Relaxed point defects in In6MoO12 (R-3)

Each is one defect in a periodic cell, named by the atoms that it adds and removes. Nearby atoms may have rearranged, and its site needn't be the most stable one. Unless it was free, the lattice is the bulk crystal's, which may come from another functional.

One interstitial B atom (BIn24Mo4O48, charge +1), loosely relaxed in r2SCAN:
77
Lattice="-4.754 -8.2342 0 4.754 -8.2342 0 0 -5.4895 11.9346" pbc="T T T"
Mo 0.041 -16.413 0.047
In 1.431 -9.209 0.131
In 0.854 -13.016 0.217
In -2.229 -10.772 0.185
O -0.857 -9.223 0.43
O -1.163 -12.697 0.595
O 1.951 -11.166 0.582
O -4.09 -9.725 1.014
O 3.149 -7.938 1.046
O 0.916 -15.151 1.1
O -0.949 -6.799 1.892
O -0.664 -3.976 1.901
O 1.597 -5.797 2.058
O -2.024 -10.849 2.411
O 1.112 -9.27 2.355
O 0.823 -12.776 2.475
In -0.948 -8.963 2.568
In 2.086 -11.177 2.777
In -1.364 -12.771 2.854
Mo -0.077 -5.389 2.863
In -3.929 -10.254 3.133
In 1.341 -14.704 3.217
In 2.513 -7.897 3.161
O 3.563 -9.868 3.485
O -2.79 -8.421 3.51
O -0.822 -14.665 3.598
O -1.637 -5.341 4.001
O 0.898 -4.256 4.019
O 0.507 -7.106 4.106
O -0.569 -9.147 4.773
O 1.516 -11.059 4.899
B -0.339 -7.793 4.917
O -1.095 -12.261 4.969
O -3.943 -10.114 5.327
O 2.875 -8.039 5.412
O 1.213 -14.911 5.481
In 3.396 -10.03 5.714
In -0.77 -14.319 5.83
In -2.66 -8.622 5.884
Mo 0.016 -11.003 6.04
In 2.58 -13.465 6.108
In -3.37 -11.985 6.075
O -0.86 -7.204 6.066
O 3.896 -11.928 6.462
O -2.731 -13.874 6.61
In 1.289 -7.603 6.658
O -1.605 -10.532 6.897
O 0.578 -12.571 6.97
O 1.07 -9.657 7.136
O -0.798 -17.791 7.825
O 1.7 -16.581 7.923
O -0.746 -15 7.971
O 2.816 -13.616 8.256
O -3.585 -12 8.316
O 0.761 -7.22 8.637
In 3.904 -11.696 8.694
In -2.567 -13.893 8.839
Mo -0.063 -16.495 8.958
In -1.499 -7.248 8.99
In 0.879 -13.062 9.106
In -2.254 -10.616 9.13
In 1.28 -9.286 9.275
O -1.11 -12.508 9.458
O 2.025 -11.221 9.489
O -0.857 -9.179 9.552
O 1.023 -15.129 9.939
O 0.679 -17.901 10.038
O -1.646 -16.425 10.006
O 4.142 -12.307 10.805
O -3.12 -13.844 10.907
O 3.694 -15.05 11.016
O 0.855 -12.802 11.36
O -2.007 -10.81 11.411
O 1.114 -9.456 11.46
In -1.301 -12.736 11.681
In -0.887 -8.91 11.741
In 2.271 -11.376 11.778

One interstitial B atom (BIn24Mo4O48, charge +2, atomic moments summing to 0.9 μB), loosely relaxed in r2SCAN:
77
Lattice="-4.754 -8.2342 0 4.754 -8.2342 0 0 -5.4895 11.9346" pbc="T T T"
Mo 0.036 -16.399 0.05
In 1.433 -9.211 0.124
In 0.856 -13.019 0.231
In -2.243 -10.767 0.203
O -0.87 -9.218 0.432
O -1.161 -12.696 0.592
O 1.946 -11.169 0.581
O -4.094 -9.71 1.016
O 3.155 -7.927 1.044
O 0.909 -15.165 1.117
O -0.928 -6.786 1.885
O -0.667 -3.992 1.886
O 1.594 -5.778 2.056
O 1.112 -9.263 2.343
O -2.039 -10.849 2.42
O 0.829 -12.782 2.478
In -0.943 -8.959 2.566
In 2.076 -11.164 2.768
In -1.361 -12.769 2.853
Mo -0.084 -5.382 2.866
In -3.926 -10.223 3.136
In 1.329 -14.704 3.233
In 2.502 -7.889 3.165
O 3.564 -9.871 3.477
O -2.765 -8.404 3.524
O -0.828 -14.662 3.598
O -1.632 -5.359 4.005
O 0.86 -4.277 4.037
O 0.516 -7.106 4.099
O -0.563 -9.169 4.778
O 1.505 -11.054 4.882
B -0.345 -7.799 4.916
O -1.113 -12.269 4.972
O -3.935 -10.117 5.322
O 2.87 -8.044 5.412
O 1.205 -14.903 5.489
In 3.398 -10.029 5.703
In -0.779 -14.32 5.827
In -2.664 -8.617 5.895
Mo 0.02 -10.997 6.035
In 2.581 -13.464 6.114
In -3.355 -11.985 6.079
O -0.864 -7.212 6.063
O 3.89 -11.919 6.463
O -2.73 -13.882 6.621
In 1.286 -7.614 6.657
O -1.595 -10.531 6.9
O 0.588 -12.57 6.969
O 1.102 -9.674 7.144
O -0.753 -17.764 7.804
O 1.71 -16.594 7.939
O -0.739 -15.031 7.954
O 2.822 -13.614 8.261
O -3.584 -11.989 8.316
O 0.782 -7.241 8.632
In 3.906 -11.704 8.684
In -2.571 -13.89 8.83
Mo -0.076 -16.501 8.972
In -1.494 -7.246 8.991
In 0.884 -13.057 9.099
In -2.253 -10.613 9.128
In 1.268 -9.292 9.273
O -1.11 -12.518 9.452
O 2.049 -11.206 9.5
O -0.859 -9.179 9.554
O 1.004 -15.134 9.929
O 0.668 -17.882 10.049
O -1.611 -16.431 10.024
O 4.159 -12.327 10.793
O -3.145 -13.849 10.895
O 3.677 -15.05 11.019
O 0.862 -12.807 11.347
O -2.023 -10.82 11.402
O 1.112 -9.443 11.453
In -1.297 -12.738 11.673
In -0.894 -8.907 11.736
In 2.259 -11.366 11.784

One interstitial S atom (In24Mo4O48S, charge -2), loosely relaxed in r2SCAN:
77
Lattice="-4.754 -8.2342 0 4.754 -8.2342 0 0 -5.4895 11.9346" pbc="T T T"
Mo -4.707 -8.258 0.03
In 0.811 -13.015 0.23
In 1.364 -9.285 0.168
In -2.187 -10.694 0.252
O -1.201 -12.58 0.489
O -0.819 -9.149 0.521
O 2.093 -11.208 0.614
O 3.196 -8.227 1.035
O 0.935 -15.108 1.07
O -3.954 -9.591 1.104
O -0.774 -6.84 1.84
O 1.743 -5.863 1.894
O 0.005 -3.915 1.85
O 0.573 -12.687 2.399
O -1.914 -10.726 2.434
O 1.133 -9.421 2.37
In -1.51 -12.765 2.825
In -0.82 -8.861 2.76
In 2.064 -11.265 2.87
Mo 0.008 -5.517 2.921
In 2.58 -7.95 3.077
O -1.827 -4.966 3.083
In 1.274 -14.611 3.16
In -3.873 -10.378 3.159
O 3.609 -9.887 3.5
O -0.818 -14.698 3.586
O -2.724 -8.309 3.555
O 0.8 -7.174 3.826
O 1.347 -4.23 3.975
O -0.623 -9.606 4.82
O -0.771 -12.315 4.929
O 1.704 -11.269 5.019
S -0.594 -5.722 5.198
O -3.931 -10.069 5.359
O 1.201 -14.713 5.455
O 2.774 -7.998 5.468
In 3.33 -9.927 5.738
In -2.667 -8.451 5.744
In -0.817 -14.398 5.789
Mo -0.199 -10.916 6.005
In -3.592 -12.045 6.155
In 0.847 -7.525 6.209
In 2.282 -12.993 6.272
O -2.62 -13.844 6.614
O 3.856 -11.571 6.828
O -1.136 -7.821 6.89
O -1.706 -10.834 7.01
O 0.95 -9.716 6.951
O 0.509 -12.377 7.173
O 1.336 -16.955 7.861
O -1.324 -17.435 7.976
O -0.451 -14.851 7.999
O 2.813 -13.541 8.36
O -3.611 -12.144 8.423
O 0.936 -7.294 8.444
In -2.477 -13.989 8.787
Mo -0.101 -16.475 8.922
In 3.94 -11.659 8.939
In -1.432 -7.271 8.878
In 1.293 -9.252 9.061
In 0.876 -13.125 9.175
In -2.313 -10.68 9.181
O -1.119 -12.555 9.527
O 1.981 -11.154 9.509
O -0.899 -9.224 9.528
O 0.509 -18.085 10.003
O 1.275 -15.262 9.972
O -1.406 -16.088 10.182
O -3.138 -13.796 10.866
O -0.764 -6.857 10.898
O 4.028 -12.283 10.963
O 1.184 -9.267 11.256
O 0.885 -12.839 11.354
O -2.007 -10.813 11.437
In -1.327 -12.751 11.703
In 2.172 -11.242 11.733
In -0.804 -8.993 11.767

One interstitial S atom (In24Mo4O48S), loosely relaxed in r2SCAN:
77
Lattice="-4.754 -8.2342 0 4.754 -8.2342 0 0 -5.4895 11.9346" pbc="T T T"
In -2.238 -10.687 0.153
In 1.371 -9.161 0.187
In 0.832 -13.02 0.261
O -1.165 -12.594 0.533
O 2.008 -11.103 0.527
O -0.839 -9.198 0.527
O 3.13 -8.057 1.037
O 0.589 -1.558 0.964
O 0.876 -15.184 1.115
O -0.924 -6.809 1.911
O 1.587 -5.667 1.893
O -0.628 -3.993 1.959
O 0.856 -12.744 2.443
O -2.026 -10.831 2.396
O 1.141 -9.318 2.429
In -1.385 -12.767 2.73
In 2.277 -11.226 2.673
In -0.877 -8.927 2.702
Mo 0.028 -5.533 3.015
In -3.926 -10.315 3.115
In 1.351 -14.7 3.171
In 2.584 -7.929 3.156
O -0.837 -14.612 3.505
O 3.62 -9.826 3.502
O -2.75 -8.429 3.499
O 0.687 -6.986 4.041
O -1.589 -5.398 4.018
O 0.928 -4.246 4.058
O 1.793 -11.237 4.785
O -0.626 -9.649 4.776
O -1.065 -12.291 4.884
O -3.93 -10.08 5.347
O 1.158 -14.898 5.37
O 2.893 -7.976 5.369
Mo 0.18 -11.101 5.611
In -2.55 -8.565 5.726
In -0.81 -14.377 5.806
In 3.437 -9.952 5.802
In 2.593 -13.526 6.128
In -3.47 -11.976 6.195
In 0.959 -7.557 6.16
O -1.09 -7.194 6.449
O -2.759 -13.879 6.543
O 3.89 -11.936 6.515
O 0.654 -12.595 6.816
O 1.473 -9.688 6.792
O -2.1 -10.471 7.229
S -0.465 -10.064 7.479
O 1.512 -16.403 7.831
O -0.686 -14.909 7.938
O -0.805 -17.795 7.956
O 2.717 -13.59 8.352
O 0.817 -7.359 8.389
O -3.674 -12.191 8.485
In 3.847 -11.721 8.728
In -1.346 -7.272 8.726
In -2.535 -14.073 8.805
Mo 0.058 -16.421 8.95
In 0.794 -13.034 9.035
In 1.471 -9.186 9.167
O 1.961 -11.171 9.438
In -2.387 -10.755 9.403
O -1.167 -12.574 9.507
O -1.122 -9.064 9.737
O -1.675 -16.19 9.964
O 0.91 -15.132 10.048
O 0.647 -17.824 10.097
O 3.806 -14.833 10.79
O -0.623 -20.377 10.892
O -3.134 -13.828 10.917
O 0.846 -12.768 11.336
O 1.142 -9.382 11.329
O -2.031 -10.847 11.523
In -1.306 -12.764 11.745
In 2.216 -11.275 11.713
In -0.819 -8.885 11.819
Mo -0.011 -21.915 11.894

One interstitial S atom (In24Mo4O48S, charge +2), loosely relaxed in r2SCAN:
77
Lattice="-4.754 -8.2342 0 4.754 -8.2342 0 0 -5.4895 11.9346" pbc="T T T"
In 0.819 -13.023 0.216
In -2.269 -10.72 0.168
In 1.314 -9.197 0.226
O -1.233 -12.669 0.567
O 1.937 -11.125 0.601
O -0.872 -9.255 0.573
O 0.864 -15.13 1.065
O -4.14 -9.62 1.065
O 3.089 -8.01 1.052
O -1.074 -6.98 1.818
O -0.647 -3.749 1.827
O 1.386 -5.61 1.948
O 0.73 -12.74 2.41
O -2.101 -10.831 2.441
Mo -0.385 -5.424 2.388
O 1.112 -9.286 2.509
In -1.409 -12.757 2.764
In -0.905 -9.07 2.832
In 2.059 -11.226 2.873
In 1.199 -14.69 3.168
In -3.916 -10.137 3.168
In 2.645 -8.024 3.189
O -2.757 -8.351 3.548
O -0.925 -14.626 3.593
O 3.599 -9.922 3.551
O -1.78 -5.268 3.718
O 0.923 -6.913 4.23
O -3.158 -12.573 4.296
S 0.515 -5.432 4.495
O -0.736 -12.138 4.818
O 1.745 -11.265 5.027
O -0.53 -9.408 4.997
O 1.151 -14.766 5.398
O -3.86 -10.053 5.387
O 2.826 -8.107 5.465
In 3.411 -10.044 5.838
In -2.507 -8.485 5.77
In -0.847 -14.48 5.863
Mo 0.013 -11.054 6.034
In 2.554 -13.382 6.098
In 0.883 -7.783 6.295
In -3.325 -11.812 6.433
O 3.992 -11.951 6.532
O -1.098 -7.075 6.463
O -2.711 -13.851 6.574
O 0.547 -12.492 7.082
O -1.553 -10.759 7.093
O 1.11 -9.774 7.081
O -0.811 -17.852 7.935
O 1.59 -16.566 7.866
O -0.681 -15.034 7.949
O 2.729 -13.542 8.346
O 0.826 -7.334 8.421
O -3.61 -12.082 8.528
In -1.375 -7.236 8.698
In -2.539 -14.065 8.766
In 3.859 -11.707 8.764
Mo 0.029 -16.501 8.979
In 0.853 -13.093 9.183
In 1.333 -9.237 9.2
In -2.191 -10.724 9.267
O -1.151 -12.639 9.498
O 1.958 -11.185 9.526
O -0.889 -9.147 9.477
O -1.616 -16.378 10.002
O 0.92 -15.156 10.04
O 0.75 -17.878 10.081
O -0.999 -6.731 10.847
O -3.179 -13.931 10.874
O 4.113 -12.226 10.867
O 0.793 -12.786 11.42
O 1.053 -9.336 11.403
O -1.953 -10.83 11.5
In -1.415 -12.871 11.636
In -0.965 -8.804 11.618
In 2.18 -11.29 11.7
Mo 4.716 -13.695 11.924

One interstitial S atom (In24Mo4O48S, charge +4), loosely relaxed in r2SCAN:
77
Lattice="-4.754 -8.2342 0 4.754 -8.2342 0 0 -5.4895 11.9346" pbc="T T T"
Mo 4.697 -8.252 0
In 1.309 -9.207 0.235
In 0.896 -13.125 0.264
In -2.349 -10.678 0.351
O -1.131 -12.584 0.511
O 1.967 -11.153 0.494
O -0.905 -9.197 0.582
O 1.011 -15.179 1.017
O 3.126 -7.969 1.042
O -4.181 -9.656 1.128
O 1.585 -5.551 1.927
O -0.71 -4.038 1.944
O -1.003 -6.79 2.003
O 0.909 -12.786 2.424
O 1.159 -9.354 2.4
O -2.046 -10.797 2.503
In -1.225 -12.686 2.685
In 2.252 -11.243 2.726
In -0.839 -8.902 2.79
In 1.532 -14.726 3.037
Mo 0.067 -5.448 2.981
In 2.558 -7.964 3.135
In -3.926 -10.238 3.247
O -0.771 -14.65 3.442
O 3.582 -9.851 3.595
O -2.729 -8.392 3.691
O 0.75 -6.885 4.019
O -1.688 -5.44 4.119
O 0.766 -4.173 4.139
O -1.012 -12.16 4.861
O 1.631 -11.295 4.869
O -0.331 -9.439 4.859
In -1.281 -14.17 5.41
O -3.91 -10.007 5.443
O 2.717 -8.002 5.385
In -2.157 -8.914 5.741
In 3.433 -9.904 5.798
O 0.913 -14.767 5.88
Mo 0.211 -11.064 5.953
In 2.721 -13.456 6.147
In 0.796 -7.631 6.098
In -3.457 -11.875 6.236
O -1.192 -7.21 6.544
O -2.911 -13.857 6.596
O 3.844 -11.777 6.61
S 0.307 -15.84 6.807
O -1.617 -10.664 6.96
O 1.054 -9.73 7.01
O 0.593 -12.377 7.11
O 1.429 -16.39 7.717
O -0.502 -15.003 7.806
O -0.968 -17.65 8.061
O 2.742 -13.553 8.353
O -3.645 -11.99 8.446
O 0.874 -7.356 8.376
In -2.737 -13.941 8.803
In 3.845 -11.68 8.802
In -1.278 -7.196 8.777
In -2.039 -10.83 9.113
In 0.877 -13.046 9.22
In 1.23 -9.258 9.155
Mo -0.155 -16.595 9.38
O -1.151 -12.761 9.467
O 1.951 -11.147 9.531
O -0.944 -9.13 9.464
O 0.919 -15.204 9.972
O 0.665 -17.957 10.115
O -1.674 -16.188 10.161
O -3.215 -13.905 10.889
O 4.094 -12.224 10.889
O -0.968 -6.769 10.874
O -1.967 -10.848 11.321
O 0.826 -12.803 11.402
O 1.106 -9.323 11.373
In -0.9 -8.966 11.739
In -1.412 -12.784 11.8
In 2.22 -11.278 11.761

One interstitial S atom (In24Mo4O48S, charge -1, atomic moments summing to 0.9 μB), loosely relaxed in r2SCAN:
77
Lattice="-4.754 -8.2342 0 4.754 -8.2342 0 0 -5.4895 11.9346" pbc="T T T"
In -2.239 -10.696 0.138
In 1.371 -9.156 0.177
In 0.829 -13.02 0.262
O -1.164 -12.599 0.546
O 2.006 -11.1 0.526
O -0.836 -9.21 0.532
O 3.117 -8.016 1.021
O 0.559 -1.558 0.96
O 0.88 -15.188 1.111
O -0.915 -6.82 1.914
O 1.584 -5.649 1.895
O -0.647 -4.003 1.952
O -2.046 -10.831 2.364
O 1.158 -9.306 2.416
O 0.859 -12.733 2.454
In 2.284 -11.214 2.677
In -0.874 -8.953 2.725
In -1.396 -12.748 2.763
Mo 0.02 -5.54 3.015
In -3.922 -10.309 3.124
In 1.342 -14.701 3.175
In 2.592 -7.918 3.157
O -0.832 -14.602 3.495
O 3.631 -9.803 3.483
O -2.777 -8.432 3.455
O 0.708 -6.96 4.042
O -1.592 -5.404 4.017
O 0.9 -4.221 4.044
O 1.854 -11.215 4.803
O -0.644 -9.549 4.776
O -1.131 -12.272 4.908
O -3.914 -10.072 5.349
O 1.164 -14.934 5.353
O 2.903 -7.963 5.363
Mo 0.226 -11.101 5.605
In -2.495 -8.572 5.703
In -0.801 -14.337 5.814
In 3.464 -9.935 5.814
In 2.576 -13.522 6.134
In -3.444 -11.981 6.179
In 0.943 -7.594 6.154
O -2.785 -13.901 6.55
O 3.905 -11.94 6.516
O -1.087 -7.143 6.458
O 0.608 -12.706 6.807
O 1.504 -9.67 6.822
O -2.133 -10.472 7.258
S -0.48 -10.072 7.449
O 1.517 -16.394 7.825
O -0.723 -14.956 7.94
O -0.771 -17.814 7.963
O 2.723 -13.585 8.37
O 0.809 -7.366 8.407
O -3.667 -12.206 8.494
In 3.859 -11.73 8.727
In -1.347 -7.276 8.715
In -2.55 -14.08 8.798
Mo 0.063 -16.419 8.941
In 0.79 -13.012 9.016
In 1.459 -9.209 9.146
In -2.383 -10.757 9.403
O -1.174 -12.593 9.512
O 1.977 -11.18 9.455
O -1.14 -9.056 9.75
O -1.676 -16.227 9.968
O 0.902 -15.115 10.041
O 0.658 -17.815 10.106
O 3.79 -14.812 10.787
O -0.591 -20.364 10.892
O -3.126 -13.859 10.923
O 0.839 -12.759 11.337
O 1.138 -9.393 11.327
O -2.034 -10.862 11.529
In -1.308 -12.779 11.748
In 2.232 -11.289 11.727
In -0.82 -8.896 11.822
Mo -0.008 -21.921 11.897

One interstitial S atom (In24Mo4O48S, charge +1, atomic moments summing to 0.8 μB), loosely relaxed in r2SCAN:
77
Lattice="-4.754 -8.2342 0 4.754 -8.2342 0 0 -5.4895 11.9346" pbc="T T T"
In -2.228 -10.672 0.174
In 1.372 -9.156 0.206
In 0.843 -12.994 0.286
O -1.168 -12.606 0.511
O 2.015 -11.103 0.516
O -0.832 -9.181 0.541
O -4.107 -9.737 1.003
O 3.132 -8.078 1.048
O 0.858 -15.155 1.115
O -0.942 -6.798 1.91
O 1.585 -5.681 1.879
O -0.617 -4.011 1.917
O -1.99 -10.837 2.418
O 1.145 -9.343 2.448
O 0.864 -12.733 2.458
In 2.323 -11.225 2.645
In -1.394 -12.808 2.681
In -0.856 -8.919 2.72
Mo 0.019 -5.519 2.984
In -3.888 -10.304 3.134
In 1.359 -14.695 3.173
In 2.578 -7.941 3.163
O -0.834 -14.635 3.517
O 3.655 -9.822 3.503
O -2.715 -8.422 3.526
O 0.683 -6.991 4.027
O -1.581 -5.395 4.026
O 0.921 -4.234 4.045
O -1.062 -12.318 4.821
O 1.839 -11.204 4.755
O -0.63 -9.64 4.888
O 1.156 -14.886 5.375
O -3.916 -10.079 5.386
O 2.856 -8.008 5.392
Mo 0.192 -11.18 5.484
In -2.567 -8.543 5.733
In -0.822 -14.433 5.807
In 3.442 -9.947 5.817
In 2.616 -13.544 6.132
In 0.928 -7.522 6.146
In -3.507 -11.988 6.182
O -2.745 -13.866 6.528
O 3.866 -11.92 6.523
O -1.109 -7.221 6.503
O 0.695 -12.551 6.769
O 1.323 -9.65 6.836
O -2.03 -10.454 7.258
S -0.426 -10.322 7.492
O 1.472 -16.456 7.828
O -0.927 -17.748 7.976
O -0.636 -14.839 7.952
O 2.695 -13.59 8.354
O -3.686 -12.157 8.449
O 0.825 -7.33 8.384
In 3.825 -11.709 8.735
In -2.531 -14.05 8.805
In -1.344 -7.25 8.772
Mo 0.058 -16.408 8.975
In 0.777 -13.044 9.041
In 1.534 -9.144 9.146
O 1.93 -11.157 9.427
In -2.43 -10.745 9.425
O -1.178 -12.546 9.504
O -1.082 -9.107 9.634
O -1.655 -16.115 9.978
O 0.602 -17.85 10.096
O 0.951 -15.166 10.06
O -0.914 -6.704 10.844
O -3.148 -13.785 10.909
O 4.067 -12.216 10.871
O 0.835 -12.779 11.326
O 1.155 -9.344 11.314
O -2.031 -10.825 11.517
In -1.313 -12.754 11.741
In 2.189 -11.266 11.682
In -0.819 -8.863 11.75
Mo -0.006 -21.912 11.921

One interstitial S atom (In24Mo4O48S, charge +3, atomic moments summing to 0.9 μB), loosely relaxed in r2SCAN:
77
Lattice="-4.754 -8.2342 0 4.754 -8.2342 0 0 -5.4895 11.9346" pbc="T T T"
Mo 4.709 -8.201 0.029
In -2.266 -10.659 0.149
In 0.844 -13.024 0.194
In 1.296 -9.212 0.244
O -1.166 -12.572 0.495
O 1.994 -11.123 0.587
O -0.853 -9.236 0.632
O 0.928 -15.143 1.069
O -4.141 -9.665 1.059
O 3.154 -8.085 1.074
O -0.555 -3.836 1.84
O -0.973 -6.892 1.911
O 1.619 -5.705 1.885
O 0.744 -12.738 2.405
O -2.119 -10.877 2.487
O 1.131 -9.299 2.523
Mo -0.159 -5.44 2.557
In -1.392 -12.797 2.705
In 2.159 -11.288 2.831
In -0.897 -9.123 2.842
In -3.952 -10.134 3.143
In 1.327 -14.641 3.159
In 2.618 -8 3.171
O -2.739 -8.355 3.516
O -0.873 -14.662 3.601
O 3.565 -9.924 3.602
O -1.71 -5.147 3.809
O 1.056 -4.351 4.108
O 0.77 -6.733 4.192
O -0.975 -12.24 4.892
O 1.578 -11.276 4.977
O -0.552 -9.447 5.011
S 0.626 -5.47 5.072
O 1.188 -14.744 5.373
O -3.936 -9.948 5.365
O 2.655 -8.078 5.424
In -2.524 -8.453 5.716
In -0.832 -14.565 5.794
In 3.316 -10.002 5.855
Mo 0.004 -11.208 6.001
O -2.947 -13.724 6.086
In 2.63 -13.416 6.074
In 0.711 -8.086 6.237
O 3.94 -11.873 6.548
In -3.383 -11.528 6.535
O -1.114 -7.117 6.483
O 0.496 -12.539 7.104
O -1.558 -10.684 7.121
O 1.148 -9.923 7.121
O 1.516 -16.447 7.804
O -0.83 -14.993 7.827
O -0.815 -17.848 7.927
O 2.738 -13.533 8.317
O 0.857 -7.326 8.288
O -3.569 -12.182 8.512
In -1.339 -7.215 8.701
In 3.881 -11.717 8.796
In -2.491 -14.188 8.946
Mo 0.06 -16.503 8.961
In 0.89 -13.069 9.229
In 1.353 -9.229 9.176
In -2.11 -10.781 9.284
O -1.118 -12.673 9.549
O -0.883 -9.122 9.474
O 1.987 -11.183 9.551
O -1.634 -16.267 9.929
O 0.756 -17.876 10.005
O 0.884 -15.147 10.016
O -0.932 -6.701 10.81
O -0.578 -20.44 10.888
O -3.097 -13.98 10.972
O 0.841 -12.799 11.445
O 1.098 -9.311 11.364
O -1.96 -10.816 11.463
In -0.899 -8.806 11.644
In -1.383 -12.829 11.728
In 2.197 -11.236 11.712

One interstitial C atom (CIn24Mo4O48, charge +2), loosely relaxed in r2SCAN:
77
Lattice="-4.754 -8.2342 0 4.754 -8.2342 0 0 -5.4895 11.9346" pbc="T T T"
In 1.41 -9.154 0.152
In 0.913 -13.114 0.293
In -2.206 -10.72 0.264
O 1.951 -11.153 0.505
O -0.839 -9.161 0.488
O -1.087 -12.669 0.583
O 3.087 -7.944 0.948
O 0.58 -1.501 1.045
O 0.9 -15.237 1.128
O -0.864 -6.787 1.891
O -0.74 -4.034 1.926
O 1.642 -5.678 1.977
O -1.981 -10.798 2.418
O 1.118 -9.308 2.358
O 0.874 -12.831 2.499
In 2.128 -11.179 2.716
In -0.872 -8.888 2.707
In -1.376 -12.767 2.804
In 2.456 -7.77 2.953
Mo -0.075 -5.436 2.963
In -3.907 -10.216 3.128
In 1.292 -14.754 3.26
O 3.536 -9.732 3.475
O -2.706 -8.415 3.577
O -0.889 -14.689 3.694
O 0.864 -4.124 3.989
O 0.791 -6.958 4.06
O -1.533 -5.471 4.097
O -0.435 -9.475 4.816
O -1.096 -12.191 4.883
O 1.633 -11.285 4.908
O -3.955 -10.027 5.328
O 1.116 -14.909 5.452
In 3.436 -10.212 5.545
In -0.764 -14.159 5.848
Mo -0.015 -10.871 5.87
In -2.624 -8.559 5.878
In -3.338 -11.919 6.07
In 0.77 -7.319 6.115
In 2.476 -13.458 6.187
O 2.694 -8.322 6.165
O -2.719 -13.855 6.514
O 3.931 -11.979 6.514
O -1.215 -7.165 6.49
O 0.469 -12.675 6.944
O -1.725 -10.675 6.879
O 0.731 -9.983 7.196
C -1.76 -16.603 7.55
O -0.821 -17.645 7.779
O -1.03 -15.436 7.862
O 1.688 -16.636 8.017
O 2.735 -13.528 8.389
O -3.596 -11.993 8.356
O 0.684 -7.122 8.378
In -2.666 -13.904 8.741
In 3.913 -11.731 8.728
In -1.384 -7.237 8.78
In -2.108 -10.668 9.044
In 0.885 -12.816 9.083
In 1.396 -9.064 9.136
Mo 0.161 -16.528 9.234
O -1.152 -12.638 9.425
O 2.092 -11.051 9.483
O -0.788 -9.166 9.531
O 0.918 -15.044 9.931
O 0.701 -18.039 10.036
O -1.422 -16.413 10.161
O 4.201 -12.274 10.835
O 3.709 -15.008 10.915
O -3.151 -13.946 10.87
O 0.862 -12.736 11.296
O -1.986 -10.837 11.369
O 1.167 -9.322 11.392
In -1.292 -12.752 11.677
In -0.853 -8.907 11.72
In 2.243 -11.26 11.756
Mo -4.72 -13.713 11.888

One interstitial C atom (CIn24Mo4O48, charge +4), loosely relaxed in r2SCAN:
77
Lattice="-4.754 -8.2342 0 4.754 -8.2342 0 0 -5.4895 11.9346" pbc="T T T"
Mo 4.664 -8.204 0.019
In 1.318 -9.191 0.202
In 0.887 -13.069 0.272
In -2.36 -10.659 0.324
O -1.153 -12.618 0.533
O 1.952 -11.132 0.5
O -0.882 -9.198 0.545
O 0.984 -15.15 0.998
O -4.211 -9.677 1.099
O 3.159 -7.914 1.098
O -1.024 -6.784 1.976
O 1.579 -5.582 1.979
O -0.748 -4.064 1.958
O 0.884 -12.757 2.428
O 1.176 -9.3 2.387
O -2.062 -10.804 2.466
In 2.22 -11.2 2.731
In -0.838 -8.886 2.734
In -1.259 -12.702 2.752
In 1.501 -14.721 3.012
Mo 0.034 -5.442 2.994
In -3.923 -10.205 3.223
In 2.553 -7.91 3.217
O -0.722 -14.643 3.559
O 3.583 -9.835 3.589
O -2.717 -8.389 3.63
O 0.689 -6.937 4.042
O -1.736 -5.475 4.13
O 0.708 -4.188 4.149
O -0.434 -9.57 4.797
O -1.159 -12.179 4.897
O 1.613 -11.243 4.866
O -3.891 -9.99 5.432
O 2.764 -8.001 5.467
In -1.025 -14.172 5.615
In -2.206 -8.813 5.713
In 3.488 -9.909 5.79
O 0.968 -15.176 5.911
Mo 0.164 -10.999 5.916
In 2.65 -13.421 6.132
In 0.873 -7.466 6.147
In -3.355 -11.87 6.192
O -2.806 -13.84 6.644
O 3.877 -11.803 6.573
O -1.143 -7.203 6.556
O 0.555 -12.639 6.862
O -1.625 -10.628 6.972
C 0.682 -15.576 7.096
O 0.97 -9.837 7.074
O 1.404 -16.43 7.718
O -0.394 -15.146 7.667
O -0.957 -17.674 7.998
O 2.721 -13.556 8.33
O -3.651 -11.975 8.437
O 0.886 -7.347 8.392
In 3.838 -11.664 8.748
In -2.772 -13.897 8.849
In -1.259 -7.17 8.795
In 0.858 -12.998 9.139
In -2.082 -10.778 9.112
In 1.214 -9.246 9.191
Mo -0.184 -16.608 9.316
O -1.149 -12.719 9.433
O 1.948 -11.14 9.499
O -0.95 -9.103 9.475
O 0.838 -15.181 9.917
O 0.657 -17.945 10.089
O -1.717 -16.233 10.106
O 4.085 -12.267 10.836
O 3.723 -14.992 10.9
O -3.188 -13.931 10.926
O -1.986 -10.827 11.317
O 0.845 -12.802 11.364
O 1.087 -9.34 11.393
In -0.91 -8.928 11.748
In -1.404 -12.77 11.772
In 2.193 -11.268 11.767
